Relaxed surfaces of W2Ni3Si (R-3m)

Miller indices refer to the conventional cell with roughly a = 4.7 Å, c = 11.2 Å. A slab's termination, or an adsorbate's site, needn't be the most stable one. Unless it was free, the lattice is the bulk crystal's, which may come from another functional.

A (10-11) slab (9 Ni, 3 Si and 6 W atoms, net moment 4.4 μB), relaxed in r2SCAN with the first 9 atoms held:
18
Lattice="4.6267 0 0 -2.2238 4.0573 0 0 0 24.8128" pbc="T T F"
Ni 0.071 1.308 6.153
Si 2.416 1.309 6.163
Ni 1.29 3.366 6.153
W -1.023 3.346 7.559
Ni 1.272 1.987 8.041
W 3.587 0.616 8.519
Ni 1.291 0.605 9.958
Si 0.179 2.634 9.958
Ni 2.493 2.634 9.958
W 3.621 0.596 11.392
Ni -0.936 3.295 11.89
W 1.345 1.944 12.347
Ni -0.938 1.917 13.822
Si -2.073 3.968 13.784
Ni 0.271 3.958 13.822
W 1.379 1.923 15.175
Ni 3.698 0.55 15.842
W -0.893 3.269 15.979

A (10-11) slab with H added as an adsorbate (1 H, 27 Ni, 9 Si and 18 W atoms, net moment 13.1 μB), relaxed in r2SCAN with the first 27 atoms held:
55
Lattice="-6.8505 4.0573 0 -0.1791 -8.1145 0 0 0 24.8128" pbc="T T F"
Ni -3.516 -4.748 6.153
Ni -6.959 -2.749 6.153
Si -4.613 -2.748 6.163
Ni -2.332 -2.749 6.153
Ni -5.74 -0.691 6.153
Ni -1.113 -0.691 6.153
Si -6.837 1.309 6.163
Ni -4.556 1.308 6.153
Si -2.21 1.309 6.163
W -1.202 -4.768 7.559
W -3.426 -0.711 7.559
W -5.65 3.346 7.559
Ni -5.757 -2.071 8.041
Ni -1.131 -2.071 8.041
Ni -3.355 1.987 8.041
W -3.442 -3.442 8.519
W -5.666 0.616 8.519
W -1.039 0.616 8.519
Ni -2.313 -5.48 9.958
Ni -5.739 -3.452 9.958
Ni -1.112 -3.452 9.958
Si -6.851 -1.423 9.958
Ni -4.537 -1.423 9.958
Si -2.224 -1.423 9.958
Ni -3.336 0.605 9.958
Ni -6.761 2.634 9.958
Si -4.448 2.634 9.958
W -3.41 -3.461 11.393
W -5.633 0.595 11.392
W -1.005 0.596 11.396
Ni -1.115 -4.819 11.891
Ni -3.336 -0.759 11.89
Ni -5.566 3.297 11.89
W -5.685 -2.115 12.35
W -1.058 -2.113 12.346
W -3.282 1.944 12.342
Ni -1.116 -6.2 13.822
Ni -4.54 -4.152 13.822
Si -6.875 -4.145 13.802
Si -2.257 -4.143 13.778
Ni -3.345 -2.138 13.818
Ni -6.757 -0.104 13.825
Si -4.48 -0.094 13.779
Ni -2.129 -0.1 13.825
Ni -5.57 1.916 13.813
W -5.646 -2.137 15.202
W -1.026 -2.146 15.173
W -3.257 1.927 15.166
Ni -3.337 -3.503 15.84
Ni -5.544 0.56 15.833
Ni -0.959 0.517 15.867
W -1.105 -4.823 15.975
W -3.298 -0.8 15.973
W -5.479 3.22 15.986
H -6.931 -2.326 16.632

A (10-11) slab with H added as an adsorbate (1 H, 27 Ni, 9 Si and 18 W atoms, net moment 13 μB), relaxed in r2SCAN with the first 27 atoms held:
55
Lattice="-6.8505 4.0573 0 -0.1791 -8.1145 0 0 0 24.8128" pbc="T T F"
Ni -3.516 -4.748 6.153
Ni -6.959 -2.749 6.153
Si -4.613 -2.748 6.163
Ni -2.332 -2.749 6.153
Ni -5.74 -0.691 6.153
Ni -1.113 -0.691 6.153
Si -6.837 1.309 6.163
Ni -4.556 1.308 6.153
Si -2.21 1.309 6.163
W -1.202 -4.768 7.559
W -3.426 -0.711 7.559
W -5.65 3.346 7.559
Ni -5.757 -2.071 8.041
Ni -1.131 -2.071 8.041
Ni -3.355 1.987 8.041
W -3.442 -3.442 8.519
W -5.666 0.616 8.519
W -1.039 0.616 8.519
Ni -2.313 -5.48 9.958
Ni -5.739 -3.452 9.958
Ni -1.112 -3.452 9.958
Si -6.851 -1.423 9.958
Ni -4.537 -1.423 9.958
Si -2.224 -1.423 9.958
Ni -3.336 0.605 9.958
Ni -6.761 2.634 9.958
Si -4.448 2.634 9.958
W -3.41 -3.461 11.393
W -5.632 0.595 11.393
W -1.005 0.595 11.393
Ni -1.114 -4.82 11.893
Ni -3.34 -0.76 11.89
Ni -5.565 3.294 11.89
W -3.458 -6.171 12.344
W -5.684 -2.114 12.347
W -1.057 -2.116 12.344
Ni -1.109 -6.2 13.828
Ni -4.54 -4.151 13.82
Si -6.872 -4.142 13.792
Si -2.256 -4.145 13.78
Ni -3.348 -2.138 13.82
Ni -6.752 -0.105 13.828
Si -4.477 -0.097 13.792
Ni -2.132 -0.098 13.816
Ni -5.565 1.916 13.816
W -3.42 -6.177 15.171
W -5.639 -2.141 15.222
W -1.033 -2.147 15.171
Ni -3.339 -3.503 15.842
Ni -0.945 0.501 15.837
Ni -5.521 0.587 15.837
W -1.086 -4.837 15.978
W -3.256 -0.799 15.981
W -5.491 3.239 15.981
H -6.492 -1.635 16.799

A (10-11) slab with N added as an adsorbate (1 N, 27 Ni, 9 Si and 18 W atoms, net moment 11.4 μB), relaxed in r2SCAN with the first 27 atoms held:
55
Lattice="-6.8505 4.0573 0 -0.1791 -8.1145 0 0 0 24.8128" pbc="T T F"
Ni -3.516 -4.748 6.153
Ni -6.959 -2.749 6.153
Si -4.613 -2.748 6.163
Ni -2.332 -2.749 6.153
Ni -5.74 -0.691 6.153
Ni -1.113 -0.691 6.153
Si -6.837 1.309 6.163
Ni -4.556 1.308 6.153
Si -2.21 1.309 6.163
W -1.202 -4.768 7.559
W -3.426 -0.711 7.559
W -5.65 3.346 7.559
Ni -5.757 -2.071 8.041
Ni -1.131 -2.071 8.041
Ni -3.355 1.987 8.041
W -3.442 -3.442 8.519
W -5.666 0.616 8.519
W -1.039 0.616 8.519
Ni -2.313 -5.48 9.958
Ni -5.739 -3.452 9.958
Ni -1.112 -3.452 9.958
Si -6.851 -1.423 9.958
Ni -4.537 -1.423 9.958
Si -2.224 -1.423 9.958
Ni -3.336 0.605 9.958
Ni -6.761 2.634 9.958
Si -4.448 2.634 9.958
W -3.408 -3.459 11.379
W -5.637 0.6 11.399
W -1.005 0.592 11.395
Ni -1.114 -4.825 11.886
Ni -3.335 -0.76 11.893
Ni -5.564 3.287 11.886
W -5.683 -2.107 12.349
W -1.054 -2.111 12.334
W -3.288 1.938 12.354
Ni -1.111 -6.207 13.822
Ni -4.52 -4.15 13.789
Si -2.26 -4.165 13.762
Si -6.871 -4.134 13.766
Ni -3.317 -2.156 13.813
Ni -6.787 -0.068 13.827
Si -4.486 -0.08 13.77
Ni -2.127 -0.121 13.847
Ni -5.589 1.948 13.875
W -5.631 -2.11 15.152
W -3.227 1.894 15.157
W -1.049 -2.154 15.304
Ni -3.314 -3.509 15.836
Ni -5.539 0.514 15.828
Ni -1.099 -7.512 15.884
W -1.124 -4.846 15.975
W -5.617 -4.74 16.026
W -3.405 -0.834 15.993
N -0.349 -1.031 16.715
